Relaxed structures: Pm-3m RuAl(100) on Fm-3m MgO(100)

5 cells of RuAl(100) on 5 of MgO(100), with [01-2] along [01-3]; the film is strained by −0.7% and −0.7% in the plane and +0.8% along its normal. The learned potential PET-MAD placed the film on the substrate, for up to three pairs of terminations. DFT then relaxed up to 6 Å on each side of the interface, with the rest of the substrate held and the rest of the film rigid, and the same atoms of each slab alone.

The interface (20 Al, 45 Mg, 45 O and 20 Ru atoms), relaxed in r2SCAN+rVV10:
130
Lattice="2.9591 5.9181 0 -5.9181 2.9591 0 0 0 43.2" pbc="T T F"
O -1.482 1.479 6.922
Mg -2.962 2.959 6.938
Mg -0.003 2.959 6.938
O -4.441 4.438 6.922
O -1.482 4.438 6.922
O 1.477 4.438 6.922
Mg -2.962 5.918 6.938
Mg -0.003 5.918 6.938
Mg 2.956 5.918 6.938
O -1.482 7.397 6.922
Mg -1.482 1.479 9.027
O -2.962 2.958 9.045
O -0.003 2.959 9.045
Mg -4.441 4.439 9.027
Mg -1.482 4.439 9.027
Mg 1.477 4.439 9.027
O -2.962 5.918 9.045
O -0.003 5.918 9.045
O 2.956 5.918 9.045
Mg -1.482 7.397 9.027
O -1.481 1.479 11.139
Mg -2.961 2.959 11.121
Mg -0.002 2.959 11.121
O -4.44 4.438 11.139
O -1.481 4.438 11.139
O 1.478 4.438 11.139
Mg -2.961 5.918 11.121
Mg -0.002 5.918 11.121
Mg 2.957 5.918 11.121
O -1.481 7.397 11.139
O 0 0 13.221
Mg -1.48 1.48 13.221
O -2.959 2.959 13.221
O 0 2.959 13.221
Mg -4.439 4.439 13.221
Mg -1.48 4.439 13.221
Mg 1.48 4.439 13.221
O -2.959 5.918 13.221
O 0 5.918 13.221
Mg -1.48 7.398 13.221
Mg 0 0 15.314
O -1.48 1.48 15.314
Mg -2.959 2.959 15.314
Mg 0 2.959 15.314
O -4.439 4.439 15.314
O -1.48 4.439 15.314
O 1.48 4.439 15.314
Mg -2.959 5.918 15.314
Mg 0 5.918 15.314
O -1.48 7.398 15.314
O 0 0 17.406
Mg -1.48 1.48 17.406
O -2.959 2.959 17.406
O 0 2.959 17.406
Mg -4.439 4.439 17.406
Mg -1.48 4.439 17.406
Mg 1.48 4.439 17.406
O -2.959 5.918 17.406
O 0 5.918 17.406
Mg -1.48 7.398 17.406
O -1.483 1.48 19.506
Mg -5.915 2.962 19.506
Mg -2.959 2.959 19.51
Mg -0.003 2.956 19.506
O -4.434 4.439 19.506
O -1.479 4.435 19.506
O 1.48 4.439 19.505
Mg -2.955 5.915 19.506
Mg -0.003 5.921 19.506
O -1.479 7.402 19.506
Mg -1.479 1.475 21.61
O -0.016 2.947 21.601
O -5.901 2.971 21.601
O -2.959 2.959 21.649
Mg -4.439 4.443 21.61
Mg -1.474 4.439 21.61
Mg 1.48 4.439 21.583
O -2.947 5.901 21.601
O -0.012 5.935 21.601
Mg -1.484 7.397 21.609
O 1.48 4.439 23.564
O -1.473 1.458 23.739
Mg 0.016 2.991 23.72
O -1.458 4.444 23.739
O -4.444 4.46 23.739
Mg -2.99 5.934 23.721
Mg 0.032 5.903 23.72
Mg 2.944 5.886 23.72
O -1.5 7.392 23.739
Mg -2.959 2.959 23.776
Ru -1.356 0.98 25.989
Ru -0.979 4.561 25.989
Ru -4.558 4.933 25.988
Ru -1.973 7.277 25.988
Ru -2.95 2.957 26.572
Al 1.484 4.438 27.175
Al -0.619 2.663 27.59
Al -5.286 3.252 27.591
Al -2.662 5.291 27.59
Al -0.292 6.543 27.591
Ru -2.954 2.958 28.949
Ru 1.713 6.51 29.05
Ru -0.589 4.666 29.05
Ru -4.663 5.324 29.05
Ru -2.362 7.167 29.05
Al -0.872 2.639 30.549
Al -5.036 3.276 30.549
Al 1.484 4.437 30.542
Al -2.635 5.04 30.549
Al -0.314 6.793 30.549
Ru -1.179 0.59 32.034
Ru -2.954 2.958 32.034
Ru -0.587 4.733 32.034
Ru -4.73 5.325 32.034
Ru -2.362 7.1 32.034
Al -0.883 2.661 33.494
Al -5.026 3.253 33.494
Al 1.484 4.437 33.494
Al -2.659 5.028 33.494
Al -0.291 6.804 33.494
Ru -2.956 2.956 35.049
Ru -0.589 4.731 35.049
Ru -4.731 5.323 35.049
Ru 1.779 6.507 35.049
Ru -2.364 7.098 35.049
Al -0.884 2.662 36.332
Al -5.027 3.254 36.332
Al 1.483 4.438 36.332
Al -2.66 5.029 36.332
Al -0.292 6.805 36.332

The strained slab of Pm-3m RuAl(100) alone (20 Al and 20 Ru atoms), relaxed in r2SCAN+rVV10:
40
Lattice="2.9591 5.9181 0 -5.9181 2.9591 0 0 0 24" pbc="T T F"
Ru -1.339 0.718 6.911
Ru -2.754 3.141 6.934
Ru -0.773 4.813 6.919
Ru -4.44 5.161 6.897
Ru -2.48 6.857 6.883
Al -5.073 3.18 8.284
Al 1.441 4.457 8.307
Al -0.761 2.664 8.36
Al -0.342 6.85 8.374
Al -2.623 5.042 8.548
Ru -1.187 0.598 9.796
Ru -2.938 2.95 9.824
Ru -0.552 4.736 9.848
Ru -4.719 5.304 9.829
Ru -2.379 7.133 9.841
Al -0.875 2.655 11.326
Al -5.024 3.26 11.326
Al 1.493 4.439 11.332
Al -2.646 5.033 11.338
Al -0.286 6.809 11.329
Ru -1.171 0.593 12.811
Ru -2.947 2.96 12.811
Ru -0.58 4.735 12.811
Ru -4.722 5.327 12.811
Ru -2.355 7.103 12.811
Al -0.876 2.663 14.271
Al -5.019 3.255 14.271
Al 1.491 4.439 14.271
Al -2.651 5.031 14.271
Al -0.284 6.806 14.271
Ru -1.173 0.591 15.826
Ru -2.948 2.958 15.826
Ru -0.581 4.733 15.826
Ru -4.724 5.325 15.826
Ru -2.357 7.101 15.826
Al -0.877 2.664 17.109
Al -5.019 3.256 17.109
Al 1.49 4.44 17.109
Al -2.652 5.032 17.109
Al -0.285 6.807 17.109

The interface (20 Al, 45 Mg, 45 O and 20 Ru atoms), relaxed in r2SCAN+rVV10:
130
Lattice="2.9591 5.9181 0 -5.9181 2.9591 0 0 0 43.2" pbc="T T F"
O -1.482 1.479 6.753
Mg -2.962 2.959 6.769
Mg -0.003 2.959 6.769
O -4.441 4.438 6.753
O -1.482 4.438 6.753
O 1.477 4.438 6.753
Mg -2.962 5.918 6.769
Mg -0.003 5.918 6.769
Mg 2.956 5.918 6.769
O -1.482 7.397 6.753
Mg -1.482 1.479 8.858
O -2.962 2.958 8.876
O -0.003 2.959 8.876
Mg -4.441 4.439 8.858
Mg -1.482 4.439 8.858
Mg 1.477 4.439 8.858
O -2.962 5.918 8.876
O -0.003 5.918 8.876
O 2.956 5.918 8.876
Mg -1.482 7.397 8.858
O -1.481 1.479 10.97
Mg -2.961 2.959 10.952
Mg -0.002 2.959 10.952
O -4.44 4.438 10.97
O -1.481 4.438 10.97
O 1.478 4.438 10.97
Mg -2.961 5.918 10.952
Mg -0.002 5.918 10.952
Mg 2.957 5.918 10.952
O -1.481 7.397 10.97
O 0 0 13.052
Mg -1.48 1.48 13.052
O -2.959 2.959 13.052
O 0 2.959 13.052
Mg -4.439 4.439 13.052
Mg -1.48 4.439 13.052
Mg 1.48 4.439 13.052
O -2.959 5.918 13.052
O 0 5.918 13.052
Mg -1.48 7.398 13.052
Mg 0 0 15.145
O -1.48 1.48 15.145
Mg -2.959 2.959 15.145
Mg 0 2.959 15.145
O -4.439 4.439 15.145
O -1.48 4.439 15.145
O 1.48 4.439 15.145
Mg -2.959 5.918 15.145
Mg 0 5.918 15.145
O -1.48 7.398 15.145
O 0 0 17.237
Mg -1.48 1.48 17.237
O -2.959 2.959 17.237
O 0 2.959 17.237
Mg -4.439 4.439 17.237
Mg -1.48 4.439 17.237
Mg 1.48 4.439 17.237
O -2.959 5.918 17.237
O 0 5.918 17.237
Mg -1.48 7.398 17.237
O -1.48 1.481 19.315
Mg -2.963 2.965 19.333
Mg 0.003 2.964 19.333
O -4.44 4.436 19.337
O -1.477 4.439 19.337
O 1.475 4.441 19.337
Mg -2.96 5.92 19.339
Mg -0.004 5.917 19.333
O -1.48 7.403 19.337
Mg -2.957 8.875 19.333
O -0.023 0.031 21.445
Mg -1.482 1.483 21.352
O -2.94 2.934 21.442
O -0.029 2.94 21.444
Mg -4.433 4.445 21.446
Mg -1.485 4.448 21.445
Mg 1.482 4.435 21.446
O -2.962 5.922 21.409
O 0.027 5.942 21.444
Mg -1.487 7.396 21.446
O -4.441 4.446 23.496
O -1.486 4.443 23.489
O 1.48 4.444 23.497
O -1.481 7.397 23.491
Mg -5.895 2.957 23.558
Mg -2.987 2.971 23.559
Mg 0.005 2.988 23.558
Mg -2.96 5.924 23.57
Mg -0.01 5.895 23.559
O -1.486 1.492 23.985
Al -1.504 1.526 26.025
Al 0.887 3.357 26.433
Al -3.328 3.942 26.425
Al -0.954 5.651 26.436
Al -2.662 8.02 26.444
Ru 0.513 1.257 27.598
Ru -3.535 1.832 27.594
Ru -1.228 3.565 27.59
Ru 1.156 5.435 27.6
Ru -2.994 5.978 27.679
Al -1.513 1.544 29.175
Al 0.837 3.333 29.179
Al -3.303 3.894 29.179
Al -0.908 5.671 29.18
Al -2.682 8.068 29.181
Ru 0.557 1.253 30.672
Ru -3.585 1.834 30.672
Ru -1.224 3.614 30.672
Ru 1.154 5.391 30.672
Ru -2.994 5.982 30.672
Al -1.514 1.544 32.146
Al 0.853 3.319 32.146
Al -3.29 3.911 32.146
Al -0.923 5.686 32.146
Al -2.698 8.053 32.146
Ru 0.558 1.248 33.645
Ru -3.585 1.839 33.645
Ru -1.217 3.615 33.645
Ru 1.15 5.39 33.645
Ru -2.993 5.982 33.645
Al -1.513 1.543 35.123
Al 0.854 3.319 35.123
Al -3.289 3.91 35.123
Al -0.922 5.686 35.123
Al -2.697 8.053 35.123
Ru 0.559 1.247 36.533
Ru -3.584 1.839 36.533
Ru -1.217 3.615 36.533
Ru 1.151 5.39 36.533
Ru -2.992 5.982 36.533

The strained slab of Pm-3m RuAl(100) alone (20 Al and 20 Ru atoms), relaxed in r2SCAN+rVV10:
40
Lattice="2.9591 5.9181 0 -5.9181 2.9591 0 0 0 24" pbc="T T F"
Al -1.523 1.555 6.924
Al 0.844 3.33 6.924
Al -3.299 3.922 6.924
Al -0.931 5.697 6.924
Al -2.707 8.065 6.924
Ru 0.548 1.259 8.164
Ru -3.594 1.851 8.164
Ru -1.227 3.626 8.164
Ru 1.14 5.401 8.164
Ru -3.003 5.993 8.164
Al -1.523 1.555 9.726
Al 0.844 3.33 9.726
Al -3.298 3.922 9.726
Al -0.931 5.697 9.726
Al -2.707 8.065 9.726
Ru 0.548 1.259 11.223
Ru -3.594 1.851 11.223
Ru -1.227 3.626 11.223
Ru 1.14 5.401 11.223
Ru -3.002 5.993 11.223
Al -1.523 1.555 12.697
Al 0.844 3.33 12.697
Al -3.299 3.922 12.697
Al -0.931 5.697 12.697
Al -2.707 8.065 12.697
Ru 0.55 1.259 14.195
Ru -3.593 1.851 14.195
Ru -1.226 3.626 14.195
Ru 1.141 5.402 14.195
Ru -3.001 5.993 14.195
Al -1.522 1.554 15.674
Al 0.845 3.33 15.674
Al -3.297 3.922 15.674
Al -0.93 5.697 15.674
Al -2.706 8.064 15.674
Ru 0.55 1.258 17.084
Ru -3.592 1.85 17.084
Ru -1.225 3.626 17.084
Ru 1.142 5.401 17.084
Ru -3.001 5.993 17.084
